Relaxed point defects in La3SbO3 (C2/m)

Each is one defect in a periodic cell, named by the atoms that it adds and removes. Nearby atoms may have rearranged, and its site needn't be the most stable one. Unless it was free, the lattice is the bulk crystal's, which may come from another functional.

Sb in place of one La atom (La29O30Sb11, charge -3, atomic moments summing to 0.5 μB), relaxed in r2SCAN:
70
Lattice="-5.9263 0 10.8684 -6.9465 10.3068 0.0073 -6.9465 -10.3068 0.0073" pbc="T T T"
O -4.82 -4.051 0.165
O -4.706 0.001 0.186
O -4.818 4.051 0.167
O -11.642 -2.154 0.272
O -11.643 2.154 0.272
O -13.7 0 0.948
La -2.225 -0.001 0.997
La -9.305 -6.198 1.058
La -9.307 -2.053 1.112
La -9.307 2.051 1.113
La -9.306 6.196 1.054
O -7.178 -6.226 1.966
O -7.176 6.225 1.953
O -7.209 -2.051 2.245
O -7.21 2.053 2.245
La -6.065 -4.171 2.252
La -13.031 -1.972 2.283
La -5.98 0.001 2.258
La -13.03 1.97 2.283
La -6.066 4.172 2.252
Sb -10.462 -4.171 3.443
Sb -3.565 -2.155 3.434
Sb -3.569 2.158 3.434
Sb -10.462 4.172 3.443
Sb -10.501 0.001 3.475
Sb -15.653 0 4.287
O -13.519 -2.377 4.443
O -13.518 2.371 4.443
O -6.728 -4.157 4.488
O -6.675 0 4.48
O -6.73 4.157 4.489
La -7.859 -2.052 4.838
La -7.859 2.052 4.838
La -7.93 -6.213 4.931
La -7.933 6.211 4.937
La -11.93 -2.026 6.043
La -11.928 2.023 6.042
La -11.886 -6.148 6.108
La -4.762 0 6.063
La -11.887 6.146 6.11
O -6.079 -2.086 6.399
O -6.08 2.086 6.399
O -13.079 -4.149 6.513
O -13.078 4.147 6.511
O -12.823 -0.001 6.574
Sb -9.231 0 7.415
Sb -9.3 -4.108 7.482
Sb -9.301 4.106 7.483
Sb -16.368 -2.162 7.591
Sb -16.367 2.158 7.59
La -14.013 -0.001 8.489
La -6.827 -2.042 8.605
O -5.59 -0.001 8.554
La -6.828 2.039 8.605
La -13.822 -4.092 8.696
La -13.823 4.088 8.694
O -12.606 -6.184 8.763
O -12.662 -2.03 8.81
O -12.66 2.028 8.807
O -12.606 6.18 8.761
La -10.533 -2.023 9.773
La -10.532 2.023 9.774
La -10.566 -6.161 9.883
La -10.567 6.16 9.884
La -17.684 0 10.079
O -8.145 -2.076 10.671
O -8.144 2.074 10.673
O -15.033 -4.123 10.789
O -15.123 -0.002 10.769
O -15.033 4.119 10.788

La in place of one O atom (La31O29Sb10, charge +1, atomic moments summing to 1.1 μB), loosely relaxed in r2SCAN:
70
Lattice="-5.9263 0 10.8684 -6.9465 10.3068 0.0073 -6.9465 -10.3068 0.0073" pbc="T T T"
O -4.761 -4.09 0.141
O -11.665 -1.941 0.105
O -11.628 2.082 0.118
O -4.835 4.221 0.144
O -4.826 0.078 0.159
La -6.878 9.351 0.305
La -9.353 -6.117 1.102
La -9.342 -1.999 1.065
La -2.592 0.138 1.115
La -9.292 2.136 1.122
La -9.202 6.279 1.162
O -7.246 -6.169 2.165
La -6.008 -4.101 2.235
O -7.286 -2.06 2.198
La -6.106 0.018 2.246
O -7.26 2.082 2.242
La -12.894 2.165 2.257
La -6.017 4.083 2.336
O -7.288 6.063 2.482
La -12.769 -2.328 2.582
Sb -3.6 -2.034 3.429
Sb -10.439 -4.187 3.548
Sb -10.535 0.012 3.465
Sb -3.584 2.077 3.489
Sb -10.53 4.148 3.45
O -6.751 -4.122 4.437
O -13.685 2.024 4.427
O -6.763 0.017 4.465
O -13.697 -2.094 4.623
O -6.743 4.055 4.563
La -7.942 -2.069 4.733
La -7.9 -6.2 4.796
La -14.872 -0.036 4.931
La -7.95 2.041 4.902
La -7.94 6.114 4.924
La -4.949 -0.012 5.973
La -11.899 2.067 6.024
La -11.884 6.172 6.005
La -11.918 -6.229 6.135
La -11.884 -2.09 6.167
O -6.115 -2.044 6.298
O -13.047 0.009 6.439
O -13.068 4.124 6.371
O -13.062 -4.166 6.486
O -6.13 1.995 6.487
Sb -16.164 2.151 7.346
Sb -9.358 -4.161 7.395
Sb -16.185 -2.072 7.406
Sb -9.346 0.04 7.43
Sb -9.294 4.145 7.449
La -7.028 -2.145 8.372
O -12.565 6.208 8.519
O -12.568 2.117 8.632
La -13.784 4.156 8.598
O -12.557 -6.213 8.746
La -13.779 -4.144 8.684
O -12.532 -2.074 8.695
La -13.662 0.025 8.653
La -6.839 2.026 8.711
O -5.62 -0.065 8.863
La -17.186 0.154 9.552
La -10.547 6.254 9.736
La -10.461 -6.127 9.819
La -10.487 -2.042 9.832
La -10.527 2.179 9.759
O -8.119 -1.98 10.646
O -14.971 0.064 10.731
O -8.258 2.182 10.712
O -15.085 -4.077 10.754
O -14.99 4.199 10.763

La in place of one O atom (La31O29Sb10, charge +3), relaxed in r2SCAN:
70
Lattice="-5.9263 0 10.8684 -6.9465 10.3068 0.0073 -6.9465 -10.3068 0.0073" pbc="T T T"
O -4.799 -4.15 0.146
O -11.805 -2.008 0.141
O -4.813 0 0.114
O -11.805 2.01 0.143
O -4.799 4.151 0.145
La -12.902 0.001 0.646
La -9.351 -6.18 1.105
La -9.389 -2.048 1.063
La -2.572 0 1.111
La -9.388 2.045 1.063
La -9.352 6.178 1.104
O -7.354 -2.026 2.183
La -6.144 0 2.178
O -7.354 2.027 2.183
O -7.333 -6.008 2.283
La -6.06 -3.997 2.271
La -6.06 3.998 2.27
O -7.333 6.008 2.281
La -12.927 -2.481 2.473
La -12.925 2.481 2.474
Sb -10.741 0 3.308
Sb -3.595 -2.06 3.426
Sb -3.598 2.061 3.426
Sb -10.521 -4.164 3.521
Sb -10.523 4.164 3.521
O -6.8 -0.001 4.417
O -6.774 -4.025 4.506
O -13.704 -2.145 4.539
O -13.703 2.143 4.539
O -6.776 4.024 4.506
La -7.972 -6.068 4.911
La -7.976 -2.024 4.876
La -14.8 -0.001 4.886
La -7.976 2.023 4.876
La -7.973 6.068 4.911
La -4.919 0 5.804
La -11.932 -6.242 6.068
La -11.903 -2.137 6.108
La -11.902 2.135 6.108
La -11.93 6.241 6.068
O -13.076 -4.197 6.448
O -6.123 -1.956 6.428
O -13.031 -0.001 6.422
O -6.123 1.955 6.427
O -13.075 4.196 6.448
Sb -16.141 -2.177 7.262
Sb -16.14 2.175 7.26
Sb -9.326 -0.003 7.417
Sb -9.28 -4.126 7.46
Sb -9.282 4.126 7.461
O -12.521 -2.117 8.638
La -6.83 -2.036 8.646
La -13.545 -0.002 8.643
La -6.834 2.033 8.644
O -12.522 2.113 8.638
O -12.571 -6.236 8.67
La -13.771 -4.173 8.662
La -13.771 4.17 8.662
O -12.57 6.232 8.669
La -16.99 -0.001 9.175
O -5.568 0 9.211
La -10.511 -6.188 9.766
La -10.473 -2.11 9.762
La -10.475 2.109 9.761
La -10.511 6.188 9.766
O -15.053 -0.002 10.617
O -15.105 -4.108 10.745
O -15.106 4.104 10.745
O -8.091 -2.034 10.755
O -8.093 2.032 10.754

La in place of one O atom (La31O29Sb10, charge +5), loosely relaxed in r2SCAN:
70
Lattice="-5.9263 0 10.8684 -6.9465 10.3068 0.0073 -6.9465 -10.3068 0.0073" pbc="T T T"
O -4.74 -4.198 0.177
O -11.683 -2.039 0.156
O -4.707 0 0.237
O -11.681 2.037 0.152
O -4.74 4.199 0.179
La -9.075 -2.119 0.859
La -9.069 2.118 0.855
La -9.267 -6.232 1.045
La -2.367 0 1.003
La -9.265 6.23 1.042
La -6.034 -4.183 2.244
La -12.921 -2.025 2.228
La -12.919 2.028 2.225
La -6.034 4.183 2.245
O -7.212 -6.278 2.26
O -7.218 -2.081 2.303
O -14.27 0 2.327
La -5.995 0 2.285
O -7.217 2.081 2.305
O -7.211 6.279 2.259
Sb -10.369 -4.203 3.288
Sb -10.406 0 3.333
Sb -10.364 4.202 3.29
Sb -3.639 -2.137 3.407
Sb -3.636 2.133 3.407
O -6.699 -4.146 4.486
O -6.755 0 4.499
O -6.699 4.146 4.487
O -13.479 -1.913 4.58
La -15.56 -0.009 4.573
O -13.473 1.922 4.576
La -7.853 -2.09 4.701
La -7.852 2.089 4.702
La -7.832 -6.227 4.848
La -7.833 6.224 4.848
La -12.572 0.007 5.442
La -11.328 -2.789 5.791
La -11.319 2.793 5.789
La -11.877 -6.348 6.088
La -5.041 0 6.137
La -11.878 6.35 6.087
O -12.959 -4.191 6.429
O -6.203 -2.025 6.424
O -6.201 2.025 6.424
O -12.955 4.193 6.428
Sb -16.096 -2.002 7.369
Sb -10.105 0.003 7.415
Sb -16.097 1.997 7.369
Sb -9.21 -4.207 7.522
Sb -9.208 4.206 7.519
La -6.928 -2.089 8.634
O -5.727 0 8.646
La -6.929 2.088 8.634
O -12.576 -6.266 8.703
La -13.736 -4.122 8.686
La -13.735 4.12 8.682
O -12.577 6.263 8.706
La -13.773 0 8.895
La -10.49 -6.223 9.806
O -13.04 -2.07 9.806
La -17.49 -0.003 9.789
O -13.042 2.069 9.812
La -10.49 6.221 9.806
La -10.672 -2.088 9.966
La -10.673 2.088 9.968
O -15.053 -4.237 10.678
O -8.194 -2.02 10.676
O -15.145 -0.002 10.666
O -8.194 2.019 10.676
O -15.055 4.236 10.673

La in place of one O atom (La31O29Sb10, charge -1), loosely relaxed in r2SCAN:
70
Lattice="-5.9263 0 10.8684 -6.9465 10.3068 0.0073 -6.9465 -10.3068 0.0073" pbc="T T T"
O -4.811 -4.083 0.128
O -11.565 -1.897 0.12
O -4.875 0.075 0.139
O -11.552 2.127 0.14
O -4.867 4.231 0.162
La -6.858 9.375 0.317
La -2.521 0.095 1.039
La -9.355 -6.112 1.101
La -9.333 -1.979 1.083
La -9.268 2.153 1.127
La -9.128 6.353 1.142
O -7.247 -6.174 2.159
La -5.989 -4.105 2.242
O -7.257 -2.059 2.222
La -12.9 2.133 2.217
La -6.049 0.01 2.275
O -7.236 2.075 2.267
La -6.006 4.082 2.358
La -12.833 -2.351 2.513
O -7.329 6.003 2.567
Sb -3.584 -2.028 3.428
Sb -10.456 -4.174 3.547
Sb -10.536 0.009 3.463
Sb -3.56 2.057 3.471
Sb -10.534 4.142 3.452
O -6.757 -4.129 4.437
O -13.685 2.014 4.406
O -6.767 0.018 4.492
O -13.716 -2.097 4.617
O -6.735 4.042 4.588
La -7.902 -6.213 4.776
La -7.93 -2.072 4.753
La -14.884 -0.049 4.903
La -7.946 2.039 4.917
La -7.954 6.104 4.928
La -11.901 2.062 6.005
La -11.881 6.168 6.01
La -11.901 -2.094 6.139
La -4.971 -0.018 6.053
La -11.912 -6.239 6.15
O -6.123 -2.062 6.308
O -13.052 0.007 6.421
O -13.075 4.107 6.351
O -13.062 -4.176 6.492
O -6.138 2.011 6.504
Sb -9.346 -4.15 7.401
Sb -16.189 -2.066 7.44
Sb -9.343 0.041 7.449
Sb -16.171 2.143 7.353
Sb -9.308 4.149 7.462
La -6.997 -2.142 8.438
O -12.536 6.18 8.434
La -13.692 0.023 8.641
O -12.581 2.112 8.618
La -13.777 4.156 8.583
La -13.802 -4.155 8.69
O -12.572 -2.079 8.665
O -5.56 -0.063 8.682
O -12.551 -6.217 8.772
La -6.831 1.996 8.756
La -17.218 0.147 9.595
La -10.434 -6.103 9.829
La -10.521 -2.033 9.825
La -10.545 2.179 9.783
La -10.61 6.296 9.793
O -8.237 -1.991 10.585
O -8.319 2.245 10.665
O -14.964 4.206 10.745
O -15.08 -4.072 10.769
O -14.923 0.081 10.75

La in place of one O atom (La31O29Sb10, charge -3), loosely relaxed in r2SCAN:
70
Lattice="-5.9263 0 10.8684 -6.9465 10.3068 0.0073 -6.9465 -10.3068 0.0073" pbc="T T T"
O -4.885 -4.085 0.103
O -11.563 -1.878 0.149
O -4.944 0.061 0.123
O -11.512 2.109 0.165
O -4.791 4.188 0.171
La -6.867 9.435 0.37
La -2.506 0.127 1.013
La -9.319 -6.166 1.082
La -9.333 -1.999 1.075
La -9.268 2.14 1.122
La -9.047 6.365 1.113
O -7.229 -6.158 2.194
La -5.98 -4.105 2.246
O -7.26 -2.05 2.237
La -12.92 2.066 2.192
O -7.221 2.106 2.248
La -6.05 0.03 2.277
La -6.017 4.142 2.326
La -12.828 -2.354 2.48
O -7.391 6.034 2.671
Sb -3.58 -2.016 3.433
Sb -10.522 4.147 3.436
Sb -10.444 -4.182 3.54
Sb -10.522 0.004 3.465
Sb -3.601 2.072 3.474
O -6.769 -4.122 4.442
O -13.679 2.013 4.409
O -6.773 0.021 4.496
O -13.702 -2.087 4.623
O -6.729 4.05 4.589
La -7.891 -6.216 4.762
La -7.927 -2.066 4.779
La -14.879 -0.043 4.866
La -7.931 2.058 4.916
La -7.964 6.121 4.949
La -11.9 2.069 6.005
La -11.868 6.168 5.995
La -11.91 -6.241 6.144
La -11.905 -2.088 6.142
La -4.976 -0.012 6.07
O -6.122 -2.054 6.318
O -13.08 4.099 6.346
O -13.046 0.012 6.419
O -13.044 -4.175 6.504
O -6.136 2.023 6.508
Sb -9.332 -4.145 7.415
Sb -9.326 0.012 7.448
Sb -16.171 2.127 7.351
Sb -9.313 4.139 7.445
Sb -16.179 -2.053 7.457
O -12.451 6.17 8.317
La -6.933 -2.159 8.495
O -5.531 -0.087 8.633
La -13.707 0.029 8.633
O -12.628 2.131 8.603
La -13.772 4.199 8.605
La -13.801 -4.159 8.701
O -12.577 -2.072 8.659
O -12.568 -6.223 8.781
La -6.834 1.978 8.782
La -17.235 0.141 9.615
La -10.512 -2.035 9.835
La -10.586 2.16 9.786
La -10.666 6.272 9.839
La -10.444 -6.112 9.852
O -8.247 -1.975 10.606
O -8.413 2.249 10.56
O -15.028 4.147 10.717
O -15.053 -4.094 10.78
O -14.908 0.062 10.753

La in place of one O atom (La31O29Sb10, charge +2, atomic moments summing to 0.5 μB), loosely relaxed in r2SCAN:
70
Lattice="-5.9263 0 10.8684 -6.9465 10.3068 0.0073 -6.9465 -10.3068 0.0073" pbc="T T T"
O -4.814 -4.158 0.147
O -11.762 -2.029 0.082
O -4.818 0.001 0.108
O -11.753 2.023 0.086
O -4.816 4.161 0.149
La -12.705 0.001 0.77
La -9.386 -6.162 1.113
La -9.362 -2.041 1.066
La -2.501 0.007 1.063
La -9.36 2.04 1.065
La -9.386 6.162 1.113
O -7.321 -2.027 2.179
La -6.1 0 2.197
O -7.319 2.027 2.18
O -7.364 -6.004 2.303
La -6.062 -4.009 2.272
La -6.062 4.009 2.273
O -7.363 6.004 2.298
La -12.996 -2.45 2.457
La -13.002 2.442 2.455
Sb -3.582 -2.056 3.44
Sb -10.696 0.002 3.354
Sb -3.585 2.058 3.44
Sb -10.552 -4.137 3.51
Sb -10.551 4.137 3.506
O -6.782 0 4.442
O -6.777 -4.021 4.507
O -13.721 -2.151 4.542
O -13.723 2.146 4.542
O -6.778 4.02 4.508
La -7.984 -6.063 4.91
La -7.969 -2.02 4.89
La -14.818 -0.002 4.892
La -7.97 2.019 4.892
La -7.986 6.061 4.909
La -4.947 0 5.897
La -11.937 -6.244 6.079
La -11.919 -2.136 6.107
La -11.919 2.132 6.104
La -11.935 6.241 6.076
O -13.084 -4.202 6.442
O -6.133 -1.979 6.444
O -13.032 -0.002 6.41
O -6.136 1.977 6.448
O -13.083 4.2 6.441
Sb -16.132 -2.192 7.262
Sb -16.136 2.188 7.263
Sb -9.292 -4.119 7.445
Sb -9.308 -0.002 7.433
Sb -9.292 4.117 7.441
O -12.535 -2.126 8.624
La -13.562 -0.003 8.645
O -12.541 2.121 8.62
O -12.566 -6.238 8.676
La -13.772 -4.18 8.658
La -6.81 -2.009 8.688
La -6.811 2.007 8.696
La -13.774 4.177 8.656
O -12.567 6.235 8.672
O -5.498 -0.002 8.984
La -17.026 0 9.182
La -10.498 6.186 9.749
La -10.498 -6.188 9.752
La -10.478 -2.101 9.767
La -10.486 2.103 9.765
O -14.968 -0.002 10.644
O -15.093 -4.108 10.745
O -8.191 -2.087 10.726
O -8.211 2.095 10.719
O -15.093 4.107 10.744

La in place of one O atom (La31O29Sb10, charge +4, atomic moments summing to 0.5 μB), relaxed in r2SCAN:
70
Lattice="-5.9263 0 10.8684 -6.9465 10.3068 0.0073 -6.9465 -10.3068 0.0073" pbc="T T T"
O -11.686 2.04 0.15
O -4.747 -4.197 0.163
O -11.692 -2.038 0.167
O -4.718 0.001 0.216
O -4.745 4.178 0.172
La -9.086 -2.108 0.863
La -9.059 2.118 0.857
La -9.275 -6.24 1.042
La -2.373 0.005 0.985
La -9.252 6.223 1.031
O -7.209 -6.282 2.239
La -6.035 -4.185 2.237
La -12.901 2.018 2.243
La -6.031 4.177 2.249
O -7.221 -2.072 2.288
La -12.905 -1.999 2.263
O -14.258 -0.008 2.256
La -5.992 0.008 2.277
O -7.214 2.083 2.333
O -7.203 6.285 2.266
Sb -10.379 -4.21 3.295
Sb -10.374 4.217 3.295
Sb -3.643 -2.134 3.39
Sb -10.424 0.001 3.372
Sb -3.616 2.118 3.414
O -6.71 -4.142 4.47
O -6.738 -0.002 4.49
O -6.697 4.151 4.49
O -13.522 -1.84 4.615
La -15.497 -0.092 4.576
O -13.489 1.912 4.568
La -7.86 -2.078 4.703
La -7.852 2.079 4.702
La -7.818 -6.246 4.844
La -7.843 6.222 4.846
La -12.552 0.115 5.634
La -11.351 -2.75 5.769
La -11.285 2.764 5.828
La -11.877 -6.337 6.09
La -5.032 -0.001 6.135
La -11.882 6.337 6.075
O -12.97 -4.173 6.422
O -6.198 -2.029 6.416
O -6.192 2.028 6.418
O -12.948 4.221 6.408
Sb -16.128 -2.02 7.394
Sb -9.881 -0.03 7.38
Sb -16.111 1.978 7.363
Sb -9.231 -4.22 7.494
Sb -9.203 4.225 7.522
La -6.945 -2.095 8.617
O -5.732 -0.01 8.648
La -6.937 2.073 8.623
O -12.582 -6.264 8.694
La -13.737 -4.114 8.687
La -13.734 4.073 8.65
O -12.596 6.238 8.715
La -13.78 0.03 8.882
La -10.491 -6.226 9.802
O -13.033 -2.063 9.775
La -17.502 -0.002 9.796
La -10.515 6.22 9.817
La -10.666 -2.089 9.945
O -13.083 2.061 9.944
La -10.693 2.076 9.924
O -15.06 -4.229 10.682
O -8.211 -2.027 10.664
O -15.16 -0.003 10.661
O -8.212 2.026 10.66
O -15.063 4.236 10.653

La in place of one O atom (La31O29Sb10, charge -2, atomic moments summing to 0.3 μB), loosely relaxed in r2SCAN:
70
Lattice="-5.9263 0 10.8684 -6.9465 10.3068 0.0073 -6.9465 -10.3068 0.0073" pbc="T T T"
O -4.848 -4.081 0.117
O -11.563 -1.884 0.126
O -4.892 0.065 0.14
O -11.523 2.125 0.151
O -4.814 4.194 0.172
La -6.853 9.397 0.336
La -2.515 0.117 1.036
La -9.337 -6.139 1.087
La -9.338 -1.99 1.074
La -9.265 2.144 1.117
La -9.072 6.363 1.123
O -7.237 -6.166 2.179
La -5.987 -4.102 2.242
O -7.262 -2.052 2.231
La -12.909 2.103 2.203
La -6.056 0.024 2.273
O -7.228 2.095 2.256
La -6.02 4.121 2.337
La -12.84 -2.357 2.49
O -7.374 6.021 2.643
Sb -3.584 -2.02 3.434
Sb -10.532 4.14 3.44
Sb -10.457 -4.181 3.542
Sb -10.529 0.003 3.46
Sb -3.587 2.064 3.472
O -6.762 -4.124 4.439
O -13.683 2.013 4.406
O -6.768 0.02 4.493
O -13.708 -2.093 4.619
O -6.731 4.042 4.589
La -7.897 -6.212 4.771
La -7.93 -2.069 4.768
La -14.876 -0.049 4.885
La -7.939 2.047 4.918
La -7.962 6.111 4.945
La -11.899 2.064 6.008
La -11.873 6.17 6.003
La -11.913 -6.241 6.148
La -11.901 -2.092 6.141
La -4.976 -0.015 6.064
O -6.125 -2.054 6.313
O -13.076 4.101 6.347
O -13.051 0.008 6.419
O -13.052 -4.175 6.499
O -6.139 2.015 6.51
Sb -9.336 -4.148 7.406
Sb -16.184 -2.051 7.449
Sb -9.326 0.02 7.446
Sb -16.17 2.127 7.352
Sb -9.315 4.143 7.455
O -12.488 6.176 8.351
La -6.962 -2.154 8.469
La -13.7 0.027 8.636
O -12.61 2.123 8.613
La -13.77 4.183 8.596
La -13.802 -4.158 8.696
O -12.574 -2.075 8.663
O -5.551 -0.078 8.664
O -12.561 -6.223 8.779
La -6.83 1.983 8.774
La -17.227 0.151 9.605
La -10.437 -6.099 9.838
La -10.509 -2.036 9.829
La -10.565 2.164 9.78
La -10.649 6.279 9.822
O -8.236 -1.964 10.6
O -8.375 2.238 10.616
O -14.915 0.069 10.748
O -15 4.174 10.73
O -15.07 -4.084 10.772

La in place of one O atom (La31O29Sb10, charge -4, atomic moments summing to 1.3 μB), relaxed in r2SCAN:
70
Lattice="-5.9263 0 10.8684 -6.9465 10.3068 0.0073 -6.9465 -10.3068 0.0073" pbc="T T T"
O -4.954 -4.089 0.087
O -4.99 0.074 0.115
O -11.522 -1.962 0.182
O -11.403 2.253 0.183
O -4.808 4.188 0.178
La -6.974 9.387 0.27
La -2.511 0.089 1.007
La -9.328 -6.147 1.08
La -9.309 -1.996 1.076
La -9.227 2.179 1.124
La -9.07 6.349 1.159
La -12.882 2.01 2.128
O -7.24 -6.185 2.18
La -5.995 -4.128 2.246
O -7.239 -2.059 2.248
La -6.04 0.026 2.294
O -7.186 2.119 2.275
La -5.99 4.154 2.344
La -12.804 -2.29 2.458
O -7.347 6.048 2.664
Sb -10.435 -4.176 3.532
Sb -3.62 -2.038 3.451
Sb -10.474 0.011 3.471
Sb -3.578 2.065 3.475
Sb -10.519 4.139 3.457
O -6.767 -4.145 4.444
O -13.669 1.988 4.39
O -6.767 0.025 4.51
O -13.697 -2.076 4.617
O -6.719 4.059 4.593
La -7.876 -6.246 4.734
La -7.917 -2.069 4.775
La -14.887 -0.046 4.86
La -7.92 2.057 4.924
La -7.947 6.133 4.942
La -11.896 2.053 5.988
La -11.875 6.172 6.007
La -11.907 -2.077 6.142
La -4.957 -0.02 6.103
La -11.905 -6.243 6.156
O -6.134 -2.069 6.325
O -13.076 4.084 6.334
O -13.047 0.015 6.418
O -13.046 -4.169 6.498
O -6.13 2.03 6.499
Sb -9.335 -4.139 7.381
Sb -9.349 0.023 7.436
Sb -16.183 2.116 7.372
Sb -9.32 4.145 7.45
Sb -16.198 -2.047 7.473
O -12.497 6.161 8.344
La -6.992 -2.122 8.491
O -5.489 -0.053 8.532
O -12.61 -2.068 8.639
La -13.76 0.033 8.629
O -12.624 2.123 8.625
La -13.777 4.185 8.581
La -13.802 -4.167 8.698
O -12.55 -6.224 8.758
La -6.837 1.927 8.784
La -17.293 0.17 9.747
La -10.43 -6.081 9.815
La -10.556 -2.026 9.842
La -10.569 2.157 9.79
La -10.681 6.304 9.828
O -8.351 -2.102 10.601
O -8.381 2.276 10.605
O -14.964 4.209 10.728
O -15.024 -4.088 10.781
O -14.894 0.077 10.779

La in place of one Sb atom (La31O30Sb9, charge +2, atomic moments summing to 0.8 μB), relaxed in r2SCAN:
70
Lattice="-5.9263 0 10.8684 -6.9465 10.3068 0.0073 -6.9465 -10.3068 0.0073" pbc="T T T"
O -4.664 -0.001 0.212
O -4.682 -4.256 0.264
O -4.681 4.257 0.266
La -8.878 -2.05 0.795
La -8.878 2.049 0.796
La -9.327 -6.15 1.11
La -9.33 6.149 1.112
O -6.641 -2.121 1.159
La -2.441 0 1.153
O -6.639 2.121 1.152
La -13.153 -2.068 2.185
La -13.152 2.068 2.185
O -7.284 -6.136 2.294
La -5.975 -4.138 2.274
O -14.279 0 2.333
La -6.036 -0.001 2.29
La -5.977 4.138 2.273
O -7.285 6.137 2.294
Sb -10.392 -3.53 3.3
Sb -10.391 3.528 3.299
Sb -3.602 -2.152 3.539
Sb -3.603 2.153 3.534
La -9.925 0 3.704
O -6.667 -4.126 4.507
O -13.738 -2.082 4.465
O -13.738 2.08 4.465
O -6.667 4.123 4.506
O -6.833 -0.001 4.58
La -7.904 -6.166 4.82
La -14.91 0 4.826
La -7.904 6.165 4.819
La -7.806 -2.179 5.193
La -7.807 2.178 5.195
La -12.013 -2.095 6.146
La -12.013 2.092 6.146
La -11.816 -6.165 6.16
La -4.943 0 6.172
La -11.816 6.164 6.16
O -13.084 -4.161 6.389
O -13.146 -0.001 6.38
O -13.084 4.159 6.389
O -6.026 -2.117 6.583
O -6.026 2.116 6.583
Sb -9.514 -0.002 7.089
Sb -9.315 -4.06 7.537
Sb -16.257 -2.078 7.501
Sb -16.256 2.077 7.501
Sb -9.313 4.059 7.539
O -12.51 -6.098 8.635
La -13.861 -4.163 8.59
La -13.872 -0.002 8.563
O -5.633 -0.001 8.581
La -13.862 4.162 8.589
O -12.509 6.095 8.635
O -12.658 -2.074 8.693
O -12.66 2.072 8.691
La -6.652 -2.112 8.901
La -6.654 2.11 8.901
La -10.535 -6.238 9.832
La -10.535 6.237 9.833
La -17.596 0 9.883
La -10.731 -2.111 10.037
La -10.737 2.109 10.04
O -11.623 -8.236 10.629
O -15.179 0 10.629
O -11.625 8.235 10.629
O -15.001 -4.18 10.706
O -15.001 4.179 10.706
O -8.146 -2.065 10.838
O -8.143 2.062 10.84

La in place of one Sb atom (La31O30Sb9, charge +4, atomic moments summing to 0.7 μB), loosely relaxed in r2SCAN:
70
Lattice="-5.9263 0 10.8684 -6.9465 10.3068 0.0073 -6.9465 -10.3068 0.0073" pbc="T T T"
O -4.778 -4.136 0.148
O -11.761 -2.068 0.098
O -4.66 0.002 0.116
O -11.752 2.067 0.103
O -4.779 4.137 0.146
La -9.293 -2.046 1.025
La -9.296 2.046 1.031
La -9.381 -6.151 1.117
La -2.359 0.002 1.139
La -9.381 6.147 1.118
La -13.169 -2.176 2.08
O -7.21 -2.051 2.147
La -13.162 2.18 2.087
O -7.329 -6.097 2.22
La -6.039 -4.092 2.238
La -5.997 0.001 2.222
O -7.214 2.054 2.159
La -6.039 4.092 2.238
O -7.329 6.1 2.224
O -14.117 0.005 2.257
Sb -10.536 -3.721 3.516
Sb -3.544 -2.134 3.475
Sb -3.543 2.136 3.477
Sb -10.549 3.736 3.526
La -11.178 -0.018 4.129
O -13.512 -2.006 4.412
O -6.634 0 4.437
O -13.536 2.028 4.417
O -6.682 -4.138 4.466
O -6.681 4.138 4.466
La -7.889 -6.151 4.823
La -7.783 -2.067 4.799
La -14.807 0.003 4.819
La -7.784 2.067 4.798
La -7.882 6.15 4.82
La -11.858 -6.229 6.079
La -4.881 -0.001 6.054
La -11.857 6.227 6.077
La -11.997 -2.287 6.311
O -12.896 0.004 6.303
La -11.997 2.287 6.296
O -6.064 -2.055 6.421
O -6.065 2.054 6.42
O -13.138 -4.243 6.475
O -13.138 4.241 6.475
Sb -9.437 -0.005 7.007
Sb -16.145 -2.079 7.423
Sb -16.153 2.075 7.425
Sb -9.283 -4.095 7.459
Sb -9.283 4.097 7.452
La -6.83 -2.055 8.623
La -13.771 0.005 8.617
O -5.624 -0.001 8.649
La -6.832 2.052 8.623
O -12.569 -6.245 8.697
La -13.812 -4.207 8.724
O -12.57 -2.108 8.731
O -12.568 2.108 8.725
La -13.814 4.202 8.721
O -12.57 6.239 8.694
La -10.502 -6.207 9.758
La -10.49 -2.087 9.831
La -17.454 -0.001 9.776
La -10.49 2.087 9.826
La -10.503 6.206 9.754
O -15.003 0 10.703
O -15.063 -4.114 10.781
O -8.058 -2.058 10.777
O -8.064 2.057 10.774
O -15.06 4.109 10.784

La in place of one Sb atom (La31O30Sb9, charge +6), loosely relaxed in r2SCAN:
70
Lattice="-5.9263 0 10.8684 -6.9465 10.3068 0.0073 -6.9465 -10.3068 0.0073" pbc="T T T"
O -4.653 -0.006 0.112
O -4.796 -4.151 0.156
O -11.669 -2 0.178
O -11.678 2.006 0.165
O -4.782 4.157 0.155
La -9.245 -2.11 0.92
La -9.221 2.106 0.898
La -9.388 -6.167 1.103
La -2.349 -0.012 1.133
La -9.399 6.181 1.119
La -13.177 -2.207 2.108
La -13.203 2.191 2.076
O -7.342 -6.095 2.244
La -6.064 -4.078 2.234
O -7.245 -2.025 2.183
O -14.089 -0.015 2.245
La -5.96 -0.004 2.232
O -7.219 2.022 2.155
La -6.046 4.088 2.235
O -7.35 6.086 2.239
Sb -10.533 -3.649 3.49
Sb -3.543 -2.144 3.49
Sb -3.521 2.135 3.468
Sb -10.532 3.513 3.493
O -13.564 -2.035 4.418
O -6.727 -0.001 4.426
La -11.294 0.118 4.372
O -13.479 1.943 4.403
O -6.665 -4.143 4.465
O -6.658 4.14 4.464
La -7.889 -6.141 4.823
La -7.777 -2.106 4.811
La -14.868 -0.015 4.819
La -7.752 2.109 4.811
La -7.889 6.142 4.828
La -11.824 -6.249 6.085
La -4.904 0.002 6.058
La -11.837 6.271 6.091
O -12.807 -0.008 6.193
La -11.982 -2.361 6.278
O -6.076 -2.047 6.417
O -6.056 2.056 6.422
La -12 2.385 6.372
O -13.132 -4.276 6.465
O -13.141 4.293 6.47
Sb -9.472 0.019 6.957
Sb -16.13 -2.073 7.423
Sb -16.109 2.079 7.428
Sb -9.293 -4.084 7.468
Sb -9.304 4.098 7.483
La -6.864 -2.037 8.619
La -13.76 -0.011 8.599
O -5.641 0.004 8.626
La -6.863 2.051 8.617
O -12.57 -6.269 8.706
La -13.81 -4.226 8.702
O -12.572 -2.109 8.705
O -12.589 2.121 8.748
La -13.833 4.263 8.718
O -12.569 6.285 8.702
La -17.45 0 9.722
La -10.521 -6.211 9.763
La -10.505 -2.093 9.822
La -10.503 2.095 9.849
La -10.514 6.22 9.764
O -15.002 -0.006 10.706
O -15.043 -4.146 10.76
O -8.071 -2.068 10.776
O -8.061 2.048 10.781
O -15.056 4.161 10.768
